Relaxed surfaces of SmS (Fm-3m)

Miller indices refer to the conventional cell with roughly a = 5.6 Å. A slab's termination, or an adsorbate's site, needn't be the most stable one. Unless it was free, the lattice is the bulk crystal's, which may come from another functional.

A (100) slab (6 S and 6 Sm atoms), relaxed in PBEsol:
12
Lattice="3.9527 0 0 0 3.9527 0 0 0 29.4347" pbc="T T F"
S 0 0 7.579
Sm 1.976 1.976 7.916
Sm 0 0 10.517
S 1.976 1.976 10.555
S 0 0 13.346
Sm 1.976 1.976 13.275
S 1.976 1.976 16.089
Sm 0 0 16.16
S 0 0 18.879
Sm 1.976 1.976 18.918
Sm 0 0 21.518
S 1.976 1.976 21.855
